Relaxed point defects in Zr5Si4 (P41212)

Each is one defect in a periodic cell, named by the atoms that it adds and removes. Nearby atoms may have rearranged, and its site needn't be the most stable one. Unless it was free, the lattice is the bulk crystal's, which may come from another functional.

Ta in place of one Zr atom (Si32TaZr39), relaxed in PBEsol:
72
Lattice="7.084 7.084 0 -7.084 7.084 0 0 0 12.9468" pbc="T T T"
Ta 1.243 1.243 0
Zr 1.24 8.324 0
Zr 3.558 6.012 0.445
Zr -3.551 6.033 0.461
Si 1.397 3.86 0.802
Si 1.414 10.985 0.809
Si 5.662 8.138 0.922
Si -1.465 8.116 0.952
Zr 0.014 6.042 1.589
Zr -3.566 9.588 1.629
Zr 3.541 9.59 1.641
Zr 0.017 13.15 1.587
Si -2.086 4.58 2.293
Si -2.086 11.664 2.291
Si 2.139 7.434 2.426
Si -4.975 7.457 2.397
Zr 0.006 2.468 2.77
Zr -0.007 9.565 2.778
Zr -4.782 4.786 3.232
Zr 2.301 4.778 3.23
Zr -2.489 7.095 3.677
Zr 4.613 7.091 3.691
Si -0.355 4.949 4.041
Si -0.356 12.037 4.041
Si -4.579 9.171 4.17
Si 2.506 9.167 4.18
Zr -2.51 3.552 4.833
Zr -2.51 10.637 4.831
Zr -6.052 7.076 4.865
Zr 1.031 7.072 4.875
Si -1.034 1.457 5.536
Si -1.04 8.539 5.527
Si -3.899 5.676 5.664
Si 3.186 5.674 5.664
Zr 1.065 3.534 6.018
Zr 1.063 10.621 6.017
Zr -1.24 5.844 6.473
Zr 5.845 5.845 6.473
Zr -3.55 8.149 6.928
Zr 3.537 8.147 6.93
Si -1.408 3.185 7.283
Si -1.41 10.27 7.282
Si 1.455 6.044 7.419
Si -5.627 6.05 7.41
Zr -0.008 1.032 8.081
Zr -3.532 4.574 8.114
Zr 3.553 4.574 8.116
Zr -0.012 8.115 8.072
Si 2.087 2.505 8.777
Si 2.083 9.59 8.767
Si -2.135 6.729 8.906
Si 4.953 6.728 8.906
Zr 0.011 4.595 9.269
Zr 0.007 11.697 9.256
Zr -2.298 2.302 9.715
Zr -2.306 9.385 9.717
Zr -4.616 7.09 10.177
Zr 2.481 7.076 10.169
Si 0.373 2.109 10.549
Si 0.35 9.223 10.521
Si -2.504 4.998 10.654
Si 4.58 4.998 10.656
Zr 2.504 3.518 11.318
Zr 2.506 10.625 11.306
Zr -1.042 7.097 11.358
Zr 6.066 7.101 11.36
Si 1.032 5.619 11.995
Si 1.054 12.746 12.025
Si -3.224 8.481 12.145
Si 3.901 8.498 12.138
Zr -1.051 3.533 12.486
Zr -1.072 10.642 12.502
